Relaxed structures from a DFT study of gaseous n-C3F7OCF=CF2; name: perfluoro(propyl vinyl ether)

They can include metastable forms and fragments. An ion may have rearranged or come apart. Learned potentials proposed many of the starting structures.

The neutral form of the molecule with SMILES FC(F)=C(F)OC(F)(F)C(F)(F)C(F)(F)F (5 C, 10 F and 1 O atoms, singlet), relaxed in ωB97X-D3(BJ):
16
pbc="F F F"
F -4.016 0.54 -0.676
C -2.747 0.57 -0.329
F -2.289 1.793 -0.159
C -2.005 -0.522 -0.164
F -2.507 -1.743 -0.325
O -0.713 -0.479 0.276
C 0.271 -0.476 -0.691
F 0.207 -1.575 -1.463
F 0.153 0.589 -1.504
C 1.655 -0.451 0.023
F 2.596 -0.282 -0.926
F 1.848 -1.637 0.629
C 1.837 0.672 1.093
F 1.12 0.409 2.185
F 1.462 1.856 0.598
F 3.127 0.737 1.433

The cation of the molecule with SMILES FC(F)=C(F)OC(F)(F)C(F)(F)C(F)(F)F (5 C, 10 F and 1 O atoms, charge +1, doublet), relaxed in ωB97X-D3(BJ):
16
pbc="F F F"
F 4.096 -0.92 0.307
C 3.151 -0.137 0.652
F 3.468 1.039 1.028
C 1.796 -0.563 0.618
F 1.554 -1.758 0.213
O 0.886 0.248 1.01
C -0.584 0.049 0.835
F -1.104 0.85 1.723
F -0.869 -1.209 1.09
C -0.915 0.476 -0.634
F -0.05 -0.182 -1.44
F -0.693 1.79 -0.727
C -2.38 0.147 -1.078
F -2.533 -1.173 -1.155
F -2.594 0.698 -2.262
F -3.228 0.645 -0.179

The anion of the molecule with SMILES FC(F)=C(F)OC(F)(F)C(F)(F)C(F)(F)F (5 C, 10 F and 1 O atoms, charge -1, doublet), relaxed in ωB97X-D3(BJ):
16
pbc="F F F"
F -4.162 0.506 -0.366
C -2.857 0.535 0.063
F -2.388 1.809 -0.154
C -2.022 -0.496 -0.559
F -2.502 -1.769 -0.24
O -0.701 -0.419 0.06
C 0.325 -0.48 -0.782
F 0.363 -1.614 -1.543
F 0.392 0.556 -1.665
C 1.645 -0.47 0.051
F 2.704 -0.409 -0.797
F 1.747 -1.619 0.758
C 1.804 0.705 1.062
F 0.965 0.598 2.089
F 1.624 1.887 0.467
F 3.062 0.68 1.556

The neutral form of the molecule with SMILES F[C](OC(F)=C(F)F)C(F)(F)C(F)(F)F (5 C, 9 F and 1 O atoms, doublet), relaxed in ωB97X-D3(BJ):
15
pbc="F F F"
F -0.068 -0.74 1.505
C -0.069 -0.794 0.173
O 0.824 0.034 -0.433
C 2.134 -0.123 -0.078
F 2.758 -1.136 -0.674
C 2.762 0.71 0.746
F 4.043 0.623 1.032
F 2.165 1.714 1.354
C -1.444 -0.802 -0.469
F -1.315 -1.132 -1.772
F -2.198 -1.733 0.158
C -2.226 0.547 -0.402
F -2.349 0.939 0.871
F -1.575 1.495 -1.082
F -3.442 0.398 -0.929

The cation of the molecule with SMILES F[C](OC(F)=C(F)F)C(F)(F)C(F)(F)F (5 C, 9 F and 1 O atoms, charge +1, singlet), relaxed in ωB97X-D3(BJ):
15
pbc="F F F"
F -0.077 -1.551 1.153
C -0.036 -0.747 0.172
O 0.871 0.096 0.028
C 1.983 0.366 0.833
F 2.114 -0.343 1.925
C 2.81 1.336 0.402
F 2.611 1.995 -0.693
F 3.863 1.67 1.065
C -1.174 -0.818 -0.885
F -0.736 -0.229 -1.996
F -1.437 -2.108 -1.093
C -2.45 -0.075 -0.349
F -2.875 -0.698 0.748
F -2.089 1.174 -0.034
F -3.381 -0.069 -1.277

The anion of the molecule with SMILES F[C](OC(F)=C(F)F)C(F)(F)C(F)(F)F (5 C, 9 F and 1 O atoms, charge -1, singlet), relaxed in ωB97X-D3(BJ):
15
pbc="F F F"
F -0.051 0.355 1.73
C 0.088 -0.143 0.404
O -1.143 0.336 -0.253
C -1.934 -0.649 -0.633
F -1.61 -1.282 -1.783
C -3.06 -1.016 -0.025
F -3.898 -1.955 -0.49
F -3.517 -0.488 1.11
C 1.16 0.722 -0.217
F 1.228 0.492 -1.563
F 1.001 2.1 -0.089
C 2.587 0.439 0.334
F 3.494 1.226 -0.295
F 2.963 -0.83 0.123
F 2.692 0.692 1.646

The neutral form of the molecule with SMILES F[C](C(F)(F)F)C(F)(F)OC(F)=C(F)F (5 C, 9 F and 1 O atoms, doublet), relaxed in ωB97X-D3(BJ):
15
pbc="F F F"
F 2.226 1.388 -1.166
C 1.506 0.317 -0.885
C 2.248 -0.779 -0.165
F 3.324 -1.16 -0.871
F 1.451 -1.838 0.017
F 2.685 -0.366 1.041
C 0.009 0.508 -0.808
F -0.631 -0.511 -1.424
F -0.339 1.64 -1.447
O -0.366 0.561 0.533
C -1.701 0.661 0.795
F -2.179 1.904 0.842
C -2.466 -0.392 1.076
F -2.031 -1.634 1.055
F -3.737 -0.299 1.408

The cation of the molecule with SMILES F[C](C(F)(F)F)C(F)(F)OC(F)=C(F)F (5 C, 9 F and 1 O atoms, charge +1, singlet), relaxed in ωB97X-D3(BJ):
15
pbc="F F F"
F 0.273 1.49 -0.394
C 0.555 0.238 -0.016
C 2.071 0.141 0.421
F 2.806 0.395 -0.669
F 2.325 -1.09 0.847
F 2.3 1.028 1.358
C 0.396 -0.644 -1.3
F 0.399 -1.886 -1.222
F 0.409 -0.151 -2.441
O -0.22 -0.252 0.999
C -1.533 0.178 1.094
F -1.818 0.709 2.252
C -2.392 0.014 0.094
F -1.936 -0.534 -1.058
F -3.635 0.365 0.037

The anion of the molecule with SMILES F[C](C(F)(F)F)C(F)(F)OC(F)=C(F)F (5 C, 9 F and 1 O atoms, charge -1, singlet), relaxed in ωB97X-D3(BJ):
15
pbc="F F F"
F 1.294 -0.061 -1.458
C 0.441 0.001 -0.377
C 1.357 0.348 0.815
F 2.349 -0.56 0.917
F 0.724 0.399 1.985
F 1.954 1.543 0.61
C -0.7 1.037 -0.672
F -0.438 1.724 -1.818
F -0.762 2.003 0.304
O -1.856 0.358 -0.794
C -1.869 -0.904 -0.024
F -1.893 -0.457 1.344
C -0.407 -1.31 -0.22
F -0.265 -2.009 -1.387
F 0.07 -2.112 0.774

The neutral form of the molecule with SMILES F[C](F)C(F)(F)OC(F)=C(F)F (4 C, 7 F and 1 O atoms, doublet), relaxed in ωB97X-D3(BJ):
12
pbc="F F F"
F -2.483 0.919 1.242
C -2.342 -0.001 0.308
F -2.732 -1.191 0.72
C -0.987 0.009 -0.381
F -1 -0.854 -1.41
F -0.75 1.235 -0.88
O -0.006 -0.337 0.538
C 1.254 -0.496 0.052
F 1.549 -1.728 -0.35
C 2.163 0.464 0.052
F 3.402 0.29 -0.35
F 1.93 1.691 0.46

The cation of the molecule with SMILES F[C](F)C(F)(F)OC(F)=C(F)F (4 C, 7 F and 1 O atoms, charge +1, singlet), relaxed in ωB97X-D3(BJ):
12
pbc="F F F"
F -1.248 -1.155 1.333
C -0.753 -0.642 0.239
F -0.648 -1.552 -0.728
C -1.311 0.747 -0.231
F -1.706 0.811 -1.478
F -2.177 1.31 0.569
O 0.006 1.322 -0.079
C 0.584 0.199 0.467
F 0.997 0.305 1.727
C 1.763 -0.289 -0.365
F 2.706 -0.914 0.142
F 1.788 -0.142 -1.596

The anion of the molecule with SMILES F[C](F)C(F)(F)OC(F)=C(F)F (4 C, 7 F and 1 O atoms, charge -1, singlet), relaxed in ωB97X-D3(BJ):
12
pbc="F F F"
F -1.631 0.712 -2.296
C -1.159 0.344 -1.005
F -0.896 1.624 -0.41
C 0.252 -0.161 -1.315
F 0.205 -1.249 -2.117
F 1.102 0.711 -1.952
O 0.964 -0.613 -0.169
C 0.717 -0.058 1.017
F 1.399 1.065 1.294
C -0.037 -0.596 1.957
F -0.189 -0.068 3.169
F -0.728 -1.713 1.827
